Relaxed structures: R-3 MnTiO3(01-12) on P63/mmc InGaO3(0001)

2 cells of MnTiO3(01-12) on 6 of InGaO3(0001), with [01-1-1] along [01-10]; the film is strained by +3.4% and −2.6% in the plane and +0.3% along its normal. The learned potential PET-MAD placed the film on the substrate, for up to three pairs of terminations. DFT then relaxed up to 6 Å on each side of the interface, with the rest of the substrate held and the rest of the film rigid, and the same atoms of each slab alone.

The interface (18 Ga, 18 In, 20 Mn, 114 O and 20 Ti atoms), relaxed in r2SCAN+rVV10:
190
Lattice="-4.9823 -2.8765 0 4.9823 -8.6296 0 0 0 50.4" pbc="T T F"
O 1.264 -8.862 6.675
O -0.396 -5.986 6.675
O -2.057 -3.109 6.675
Ga 0.373 -7.459 7.375
Ga -1.288 -4.582 7.375
Ga -2.949 -1.706 7.375
O 3.28 -7.694 9.239
O 0.043 -7.645 9.157
O -1.617 -4.769 9.157
O 1.619 -4.818 9.239
O -3.278 -1.892 9.157
O -0.042 -1.941 9.239
In 3.279 -5.777 10.195
In 1.618 -2.9 10.195
In -0.042 -0.024 10.195
In 1.691 -8.611 10.351
In 0.03 -5.734 10.351
In -1.631 -2.858 10.351
O 0.01 -9.581 11.282
O -1.651 -6.705 11.282
O -3.312 -3.828 11.282
O 3.31 -9.593 11.359
O 1.65 -6.716 11.359
O -0.011 -3.84 11.359
Ga 0 -9.588 13.276
O 1.661 -8.629 13.276
Ga -1.661 -6.712 13.276
Ga 1.661 -6.712 13.276
O 0 -5.753 13.276
O 3.321 -5.753 13.276
Ga -3.322 -3.835 13.276
Ga 0 -3.835 13.276
O -1.661 -2.876 13.276
O 1.661 -2.876 13.276
Ga -1.661 -0.959 13.276
O 0 0 13.276
O 0 -9.588 15.231
O -1.661 -6.712 15.231
O 1.661 -6.712 15.231
O -3.322 -3.835 15.231
O 0 -3.835 15.231
O -1.661 -0.959 15.231
In 1.661 -8.629 16.283
In 0 -5.753 16.283
In 3.321 -5.753 16.283
In -1.661 -2.876 16.283
In 1.661 -2.876 16.283
In 0 0 16.283
O 0 -7.671 17.334
O 3.322 -7.671 17.334
O -1.661 -4.794 17.334
O 1.661 -4.794 17.334
O -3.321 -1.918 17.334
O 0 -1.918 17.334
O 1.661 -8.629 19.289
Ga 0 -7.671 19.289
Ga 3.322 -7.671 19.289
O 0 -5.753 19.289
O 3.321 -5.753 19.289
Ga -1.661 -4.794 19.289
Ga 1.661 -4.794 19.289
O -1.661 -2.876 19.289
O 1.661 -2.876 19.289
Ga -3.321 -1.918 19.289
Ga 0 -1.918 19.289
O 0 0 19.289
O 1.608 -10.567 21.234
O 3.35 -7.62 21.199
O 1.624 -4.787 21.21
O 0.053 -1.969 21.233
O -0.098 -7.692 21.264
O -1.576 -4.763 21.284
In 1.69 -8.603 22.226
In -3.288 -5.768 22.189
In -0.024 -0.017 22.24
In 3.219 -5.754 22.321
In -1.63 -2.81 22.275
In -0.024 -5.804 22.37
O 3.344 -9.563 23.177
O -0.066 -9.564 23.349
O 1.588 -6.768 23.269
O -3.186 -3.855 23.286
O -1.903 -6.709 23.534
O 0.3 -4.008 23.591
Ga 1.656 -4.356 24.88
Ga 0.216 -9.565 25.098
Ga -3.13 -3.675 25.116
O 2.709 -5.737 25.444
O -3.234 -1.883 25.363
O 0.152 -1.443 25.479
O -2.333 -4.636 26.466
O 0.771 -3.96 26.564
O 0.076 -8.837 26.708
O 3.191 -8.169 26.946
Ti 3.034 -6.358 27.104
Mn -0.696 -5.63 27.116
Ti 0.451 -2.107 27.073
Mn 1.943 -9.897 27.261
O 1.265 -6.251 27.833
O -1.199 -2.04 27.899
O -1.702 -7.325 27.955
O -4.188 -3.088 27.954
Ti 4.075 -8.62 28.673
Mn 0.302 -7.919 28.687
Ti 1.56 -4.409 28.672
Mn -2.237 -3.682 28.657
O 1.43 -2.576 28.899
O -1.019 -9.686 29.012
O 1.985 -9.031 29.144
O -0.503 -4.74 29.066
O 1.754 -5.021 30.402
O -0.751 -0.702 30.426
O -0.191 -7.233 30.577
O -2.69 -2.942 30.569
Ti -0.305 -5.408 30.838
Mn 0.928 -1.829 30.811
Ti 2.208 -9.737 30.855
Mn 3.44 -6.144 30.881
O 0.478 -9.61 31.594
O -2.025 -5.302 31.56
O 2.43 -7.806 31.692
O -0.061 -3.503 31.665
Mn 4.386 -8.425 32.42
Ti 0.73 -7.722 32.414
Mn 1.895 -4.11 32.42
Ti -1.761 -3.408 32.414
O 0.588 -5.891 32.674
O -1.903 -1.576 32.674
O -1.433 -8.126 32.871
O -3.924 -3.811 32.871
O 0.949 -8.368 34.133
O -1.543 -4.053 34.133
O 3.912 -7.725 34.33
O 1.421 -3.41 34.33
Mn 2.608 -9.504 34.585
Ti -1.208 -8.77 34.589
Mn 0.117 -5.189 34.585
Ti -3.699 -4.456 34.589
O 2.035 -5.78 35.32
O -0.456 -1.465 35.32
O -0.883 -6.891 35.446
O -3.375 -2.576 35.446
Ti -0.129 -11.095 36.177
Mn 1.036 -7.482 36.183
Ti -2.62 -6.78 36.177
Mn -1.456 -3.168 36.183
O -0.271 -9.263 36.436
O -2.763 -4.948 36.436
O 2.69 -8.622 36.633
O 0.199 -4.307 36.633
O 2.581 -4.549 37.895
O 0.089 -0.234 37.895
O 0.562 -6.782 38.092
O -1.929 -2.468 38.092
Mn -0.742 -8.562 38.348
Mn -3.233 -4.247 38.348
Ti 2.916 -9.266 38.351
Ti 0.424 -4.952 38.351
O 1.176 -9.152 39.083
O -1.315 -4.837 39.083
O 3.24 -7.387 39.209
O 0.749 -3.072 39.209
Mn 0.187 -10.877 39.848
Mn -2.304 -6.563 39.848
Ti 1.49 -7.262 39.897
Ti -1.001 -2.947 39.897
O 1.346 -5.428 40.186
O -1.145 -1.113 40.186
O -0.635 -7.639 40.305
O -3.126 -3.324 40.305
O 1.702 -7.938 41.585
O -0.789 -3.623 41.585
O -0.225 -10.122 41.667
O -2.716 -5.807 41.667
Mn 3.256 -9.184 42.065
Ti -0.452 -8.201 42.064
Mn 0.765 -4.869 42.065
Ti -2.943 -3.886 42.064
O 2.805 -5.411 42.769
O 0.314 -1.097 42.769
O -0.141 -6.497 42.924
O -2.632 -2.182 42.924
Ti 0.28 -10.573 43.38
Ti -2.211 -6.258 43.38
Mn 1.828 -7.194 43.479
Mn -0.664 -2.879 43.479
O 0.539 -8.845 43.798
O -1.952 -4.53 43.798
O 3.56 -8.074 43.866
O 1.069 -3.759 43.866

The strained slab of R-3 MnTiO3(01-12) alone (20 Mn, 60 O and 20 Ti atoms), relaxed in r2SCAN+rVV10:
100
Lattice="-4.9823 -2.8765 0 4.9823 -8.6296 0 0 0 30.24" pbc="T T F"
O 0.037 -8.89 6.496
O -2.454 -4.576 6.497
O 3.085 -8.155 6.629
O 0.594 -3.84 6.629
Mn 1.754 -9.83 6.878
Mn -0.738 -5.516 6.878
Ti 3.322 -6.416 7.047
Ti 0.831 -2.101 7.047
O 1.317 -6.19 7.457
O -1.174 -1.875 7.457
O -1.707 -7.28 7.669
O -4.198 -2.965 7.669
Ti 4.035 -8.794 8.354
Mn 0.398 -7.794 8.365
Ti 1.544 -4.479 8.354
Mn -2.093 -3.478 8.365
O 3.848 -6.895 8.761
O 1.356 -2.581 8.761
O 1.94 -9.078 8.871
O -0.552 -4.764 8.872
O 1.728 -5.058 10.128
O -0.763 -0.743 10.128
O -0.198 -7.264 10.296
O -2.689 -2.95 10.296
Ti 2.169 -9.745 10.586
Mn 3.424 -6.141 10.621
Ti -0.322 -5.43 10.586
Mn 0.933 -1.826 10.621
O 0.45 -9.635 11.333
O -2.041 -5.32 11.333
O 2.417 -7.832 11.419
O -0.074 -3.517 11.419
Mn 4.37 -8.437 12.146
Ti 0.714 -7.734 12.141
Mn 1.879 -4.122 12.146
Ti -1.777 -3.42 12.141
O 0.572 -5.903 12.4
O -1.919 -1.588 12.4
O -1.448 -8.138 12.597
O -3.94 -3.823 12.597
O 0.933 -8.38 13.859
O -1.558 -4.065 13.859
O 3.897 -7.737 14.056
O 1.406 -3.422 14.056
Mn 2.593 -9.516 14.312
Ti -1.223 -8.783 14.315
Mn 0.102 -5.201 14.312
Ti -3.714 -4.468 14.315
O 2.02 -5.792 15.047
O -0.471 -1.477 15.047
O -0.899 -6.903 15.173
O -3.39 -2.589 15.173
Ti -0.145 -11.107 15.903
Mn 1.02 -7.495 15.909
Ti -2.636 -6.792 15.903
Mn -1.471 -3.18 15.909
O -0.287 -9.275 16.163
O -2.778 -4.961 16.163
O 2.675 -8.634 16.36
O 0.184 -4.319 16.36
O 2.565 -4.561 17.622
O 0.074 -0.246 17.622
O 0.547 -6.795 17.819
O -1.945 -2.48 17.819
Ti 2.9 -9.279 18.078
Mn -0.758 -8.574 18.074
Ti 0.409 -4.964 18.078
Mn -3.249 -4.259 18.074
O 1.161 -9.164 18.81
O -1.331 -4.85 18.81
O 3.224 -7.399 18.936
O 0.733 -3.085 18.936
Mn 0.172 -10.89 19.575
Ti 1.475 -7.274 19.624
Mn -2.319 -6.575 19.575
Ti -1.016 -2.959 19.624
O 1.331 -5.44 19.912
O -1.16 -1.126 19.912
O -0.65 -7.651 20.031
O -3.142 -3.336 20.031
O 1.687 -7.95 21.312
O -0.805 -3.635 21.312
O -0.24 -10.134 21.394
O -2.731 -5.819 21.394
Mn 3.241 -9.196 21.792
Ti -0.467 -8.213 21.79
Mn 0.749 -4.881 21.792
Ti -2.959 -3.898 21.79
O 2.789 -5.424 22.496
O 0.298 -1.109 22.496
O -0.156 -6.509 22.65
O -2.647 -2.194 22.65
Ti 0.265 -10.585 23.106
Ti -2.227 -6.27 23.106
Mn 1.812 -7.206 23.205
Mn -0.679 -2.892 23.205
O 0.524 -8.857 23.525
O -1.967 -4.543 23.525
O 3.544 -8.086 23.593
O 1.053 -3.771 23.593
